Relaxed structures from a DFT study of these cases:
- a 2-atom Rh cluster on chlorinated monoclinic HfO2(-111), with 2.3 terminal Cl and 6.9 bridging Cl per nm²
- a single Rh adatom on chlorinated monoclinic HfO2(-111), with 2.3 terminal Cl and 6.9 bridging Cl per nm²
- a 3-atom Rh cluster on chlorinated monoclinic HfO2(-111), with 2.3 terminal Cl and 6.9 bridging Cl per nm²

They can include metastable forms and reference structures, such as a clean host or a free molecule. Learned potentials proposed many of the starting structures, and made any amorphous part.

A slab (Cl24Hf36O60Rh3, net moment 1 μB), relaxed in r2SCAN+rVV10 with the first 42 atoms held:
123
Lattice="11.8704 0 0 -4.9449 11.0328 0 0 0 29.8" pbc="T T F"
Cl 4.512 2.11 2
Cl -1.093 5.788 2
Cl 5.172 9.465 2
Cl -0.351 2.509 2.469
Cl 5.914 6.186 2.469
Cl 0.309 9.864 2.469
Cl 7.945 3.608 2.684
Cl 2.34 7.286 2.684
Cl -3.266 10.963 2.684
Cl 7.888 0.628 2.99
Cl 2.283 4.305 2.99
Cl -3.322 7.983 2.99
O 10.39 0.468 4.191
Hf 9.594 2.335 4.177
O 4.785 4.146 4.191
Hf 3.989 6.013 4.177
O -0.82 7.824 4.191
Hf -1.616 9.69 4.177
Hf 3.752 2.41 4.281
Hf -1.853 6.087 4.281
Hf 4.412 9.765 4.281
O 4.139 0.48 4.472
O -1.466 4.158 4.472
O 4.8 7.835 4.472
Hf 6.124 0.074 4.666
Hf 0.519 3.752 4.666
Hf 6.784 7.429 4.666
O 1.78 2.051 4.76
O 8.045 5.728 4.76
O 2.44 9.406 4.76
Hf 0.452 0.42 4.874
Hf 6.717 4.098 4.874
Hf 1.112 7.776 4.874
O 5.896 2.092 5.122
O 0.29 5.77 5.122
O 6.556 9.447 5.122
O -0.585 2.196 5.509
O 5.681 5.874 5.509
O 0.076 9.551 5.509
O 8.383 2.891 5.671
O 2.778 6.569 5.671
O -2.828 10.246 5.671
O 3.786 2.898 6.363
O -1.854 6.618 6.386
O 4.417 10.283 6.394
O 1.013 3.852 6.723
O 6.631 0.193 6.756
O 7.273 7.553 6.757
O 0.219 0.28 6.983
O 6.501 3.972 6.985
O 0.881 7.655 6.987
Hf 5.469 2.026 7.272
Hf -0.175 5.703 7.263
Hf 6.087 9.391 7.287
O -1.409 4.086 7.443
O 4.196 0.409 7.456
O 4.847 7.762 7.475
Hf -0.275 2.306 7.624
Hf 5.979 5.997 7.647
Hf 0.382 9.675 7.623
Hf 8.53 3.496 7.681
Hf 2.907 7.153 7.691
Hf -2.685 10.834 7.668
O 9.672 1.7 7.838
O 4.056 5.367 7.843
Hf 2.818 3.741 7.904
O -1.537 9.04 7.863
Hf 8.432 0.078 7.99
Hf -2.809 7.426 7.967
O 1.757 1.8 8.263
O 8.004 5.519 8.297
O 2.41 9.182 8.299
O 1.591 5.583 8.437
O 7.264 1.933 8.525
O -3.983 9.279 8.524
O 4.558 2.865 8.852
O -1.136 6.481 8.901
O 5.145 10.195 8.896
O -0.111 2.873 9.636
O 6.09 6.512 9.702
O 0.523 10.258 9.659
O 8.877 3.663 9.781
O 3.201 7.236 9.775
O -2.376 10.954 9.759
O 2.468 3.631 9.955
O -3.25 7.377 10.124
O 7.973 0.03 10.159
Hf 1.538 1.717 10.396
Hf 7.775 5.384 10.435
Hf 2.204 9.036 10.398
O 0.198 0.086 10.534
O 6.475 3.751 10.498
Hf 2.009 5.572 10.536
O 0.822 7.422 10.514
Hf 7.781 2.063 10.593
Hf -3.501 9.41 10.589
O 9.748 1.645 10.838
Hf 4.485 3.391 10.887
Hf -1.161 7.099 10.912
O -1.516 9.028 10.904
O 3.98 5.304 11.02
Hf 5.137 10.732 10.995
O 3.478 1.656 11.068
Hf -0.702 10.838 11.141
Hf -1.272 3.492 11.207
Hf 4.809 7.107 11.226
O 4.061 8.991 11.154
O -2.165 5.345 11.318
Cl 6.604 8.826 12.231
Cl 5.947 1.537 12.273
Rh 1.073 4.341 12.56
Cl 6.587 5.8 12.617
Rh 1.287 6.929 12.628
Cl 0.288 2.128 12.708
Cl 1.032 9.571 12.663
Cl 8.59 3.218 12.846
Cl -2.632 10.721 12.823
Rh -1.025 5.65 13.044
Cl 3.39 3.586 13.233
Cl 9.433 0.001 13.309
Cl 3.65 7.149 13.441
Cl -2.433 7.541 13.354
Cl 0.497 6.028 14.726

A slab (Cl24Hf36O60Rh3, net moment 1 μB), relaxed in PBEsol with the first 42 atoms held:
123
Lattice="11.8704 0 0 -4.9449 11.0328 0 0 0 29.8" pbc="T T F"
Cl 4.512 2.11 2
Cl -1.093 5.788 2
Cl 5.172 9.465 2
Cl -0.351 2.509 2.469
Cl 5.914 6.186 2.469
Cl 0.309 9.864 2.469
Cl 7.945 3.608 2.684
Cl 2.34 7.286 2.684
Cl -3.266 10.963 2.684
Cl 7.888 0.628 2.99
Cl 2.283 4.305 2.99
Cl -3.322 7.983 2.99
O 10.39 0.468 4.191
Hf 9.594 2.335 4.177
O 4.785 4.146 4.191
Hf 3.989 6.013 4.177
O -0.82 7.824 4.191
Hf -1.616 9.69 4.177
Hf 3.752 2.41 4.281
Hf -1.853 6.087 4.281
Hf 4.412 9.765 4.281
O 4.139 0.48 4.472
O -1.466 4.158 4.472
O 4.8 7.835 4.472
Hf 6.124 0.074 4.666
Hf 0.519 3.752 4.666
Hf 6.784 7.429 4.666
O 1.78 2.051 4.76
O 8.045 5.728 4.76
O 2.44 9.406 4.76
Hf 0.452 0.42 4.874
Hf 6.717 4.098 4.874
Hf 1.112 7.776 4.874
O 5.896 2.092 5.122
O 0.29 5.77 5.122
O 6.556 9.447 5.122
O -0.585 2.196 5.509
O 5.681 5.874 5.509
O 0.076 9.551 5.509
O 8.383 2.891 5.671
O 2.778 6.569 5.671
O -2.828 10.246 5.671
O 3.786 2.891 6.363
O -1.856 6.613 6.387
O 4.415 10.279 6.396
O 1.009 3.85 6.724
O 6.628 0.191 6.758
O 7.27 7.55 6.758
O 0.218 0.279 6.98
O 6.501 3.97 6.983
O 0.88 7.653 6.984
Hf 5.465 2.02 7.267
Hf -0.179 5.698 7.258
Hf 6.082 9.386 7.283
O -1.412 4.082 7.448
O 4.194 0.405 7.459
O 4.845 7.757 7.476
Hf -0.273 2.307 7.627
Hf 5.981 5.997 7.649
Hf 0.384 9.675 7.625
Hf 8.525 3.488 7.682
Hf 2.902 7.148 7.689
Hf -2.692 10.83 7.668
O 9.671 1.696 7.839
O 4.055 5.364 7.837
Hf 2.818 3.74 7.903
O -1.539 9.039 7.86
Hf 8.433 0.073 7.997
Hf -2.809 7.425 7.969
O 1.75 1.797 8.266
O 8.001 5.512 8.299
O 2.406 9.176 8.302
O 1.593 5.58 8.433
O 7.264 1.928 8.525
O -3.983 9.278 8.519
O 4.556 2.859 8.851
O -1.138 6.479 8.896
O 5.142 10.186 8.896
O -0.118 2.865 9.642
O 6.082 6.495 9.703
O 0.517 10.244 9.661
O 8.875 3.66 9.784
O 3.206 7.233 9.772
O -2.377 10.956 9.76
O 2.468 3.622 9.95
O -3.255 7.369 10.12
O 7.972 0.021 10.165
Hf 1.528 1.715 10.404
Hf 7.765 5.375 10.435
Hf 2.198 9.022 10.404
O 0.193 0.079 10.542
O 6.47 3.74 10.51
Hf 2.015 5.566 10.532
O 0.82 7.405 10.517
Hf 7.779 2.058 10.593
Hf -3.504 9.407 10.585
O 9.744 1.64 10.847
Hf 4.476 3.378 10.882
Hf -1.17 7.092 10.903
O -1.522 9.022 10.901
O 3.981 5.293 11.018
Hf 5.132 10.725 10.999
O 3.463 1.649 11.095
Hf -0.709 10.831 11.139
Hf -1.28 3.487 11.215
Hf 4.799 7.103 11.227
O 4.047 8.99 11.183
O -2.177 5.338 11.334
Cl 6.599 8.806 12.213
Cl 5.939 1.522 12.262
Rh 1.092 4.325 12.56
Cl 6.58 5.808 12.612
Rh 1.304 6.93 12.608
Cl 0.296 2.142 12.702
Cl 1.016 9.553 12.654
Cl 8.572 3.2 12.83
Cl -2.659 10.689 12.806
Rh -1.011 5.642 13.024
Cl 3.363 3.593 13.219
Cl 9.515 0.007 13.322
Cl -2.414 7.513 13.337
Cl 3.621 7.116 13.43
Cl 0.516 6.019 14.66

A slab (Cl24Hf36O60Rh3, net moment 1 μB), relaxed in rev-vdW-DF2 with the first 42 atoms held:
123
Lattice="11.8704 0 0 -4.9449 11.0328 0 0 0 29.8" pbc="T T F"
Cl 4.512 2.11 2
Cl -1.093 5.788 2
Cl 5.172 9.465 2
Cl -0.351 2.509 2.469
Cl 5.914 6.186 2.469
Cl 0.309 9.864 2.469
Cl 7.945 3.608 2.684
Cl 2.34 7.286 2.684
Cl -3.266 10.963 2.684
Cl 7.888 0.628 2.99
Cl 2.283 4.305 2.99
Cl -3.322 7.983 2.99
O 10.39 0.468 4.191
Hf 9.594 2.335 4.177
O 4.785 4.146 4.191
Hf 3.989 6.013 4.177
O -0.82 7.824 4.191
Hf -1.616 9.69 4.177
Hf 3.752 2.41 4.281
Hf -1.853 6.087 4.281
Hf 4.412 9.765 4.281
O 4.139 0.48 4.472
O -1.466 4.158 4.472
O 4.8 7.835 4.472
Hf 6.124 0.074 4.666
Hf 0.519 3.752 4.666
Hf 6.784 7.429 4.666
O 1.78 2.051 4.76
O 8.045 5.728 4.76
O 2.44 9.406 4.76
Hf 0.452 0.42 4.874
Hf 6.717 4.098 4.874
Hf 1.112 7.776 4.874
O 5.896 2.092 5.122
O 0.29 5.77 5.122
O 6.556 9.447 5.122
O -0.585 2.196 5.509
O 5.681 5.874 5.509
O 0.076 9.551 5.509
O 8.383 2.891 5.671
O 2.778 6.569 5.671
O -2.828 10.246 5.671
O 3.784 2.903 6.379
O -1.857 6.624 6.404
O 4.413 10.289 6.414
O 1.015 3.854 6.738
O 6.633 0.194 6.773
O 7.275 7.554 6.773
O 0.215 0.28 6.999
O 6.498 3.971 7.001
O 0.877 7.654 7.002
Hf 5.465 2.026 7.293
Hf -0.178 5.704 7.282
Hf 6.082 9.391 7.309
O 4.187 0.407 7.465
O -1.417 4.086 7.453
O 4.839 7.759 7.484
Hf -0.274 2.309 7.646
Hf 0.383 9.677 7.646
Hf 8.522 3.489 7.705
Hf 5.98 5.998 7.67
Hf 2.9 7.147 7.713
Hf -2.693 10.828 7.69
O 9.672 1.695 7.869
Hf 2.816 3.735 7.933
O 4.056 5.361 7.87
O -1.538 9.036 7.893
Hf 8.431 0.069 8.025
Hf -2.812 7.42 7.998
O 1.75 1.798 8.295
O 8 5.514 8.329
O 2.405 9.178 8.333
O 1.585 5.58 8.472
O 7.259 1.927 8.563
O -3.99 9.274 8.56
O 4.553 2.843 8.894
O -1.139 6.466 8.942
O 5.139 10.174 8.94
O -0.12 2.882 9.674
O 6.079 6.511 9.74
O 0.511 10.257 9.696
O 8.88 3.667 9.822
O 3.208 7.236 9.809
O -2.373 10.957 9.798
O 2.467 3.626 9.997
O 7.966 0.021 10.217
O -3.257 7.368 10.175
Hf 1.524 1.719 10.444
Hf 2.195 9.027 10.446
Hf 7.765 5.381 10.481
O 0.188 0.081 10.587
Hf 7.774 2.061 10.642
O 6.465 3.745 10.55
Hf 2.003 5.571 10.584
O 0.814 7.412 10.569
Hf -3.508 9.409 10.634
O 9.747 1.641 10.892
Hf 4.473 3.381 10.945
Hf -1.169 7.086 10.967
O -1.52 9.021 10.965
O 3.975 5.298 11.085
Hf 5.127 10.723 11.065
O 3.454 1.652 11.159
O 4.042 8.986 11.246
Hf -0.703 10.835 11.203
Hf -1.271 3.49 11.274
Hf 4.806 7.103 11.29
O -2.181 5.338 11.406
Cl 5.946 1.533 12.342
Cl 6.611 8.812 12.298
Rh 1.099 4.317 12.625
Cl 6.593 5.79 12.68
Rh 1.316 6.925 12.697
Cl 1.037 9.569 12.727
Cl 0.286 2.11 12.776
Cl 8.583 3.192 12.912
Cl -2.637 10.696 12.894
Rh -1.01 5.645 13.121
Cl 3.413 3.586 13.321
Cl 9.481 0 13.396
Cl -2.423 7.528 13.448
Cl 3.658 7.128 13.529
Cl 0.513 6.026 14.796
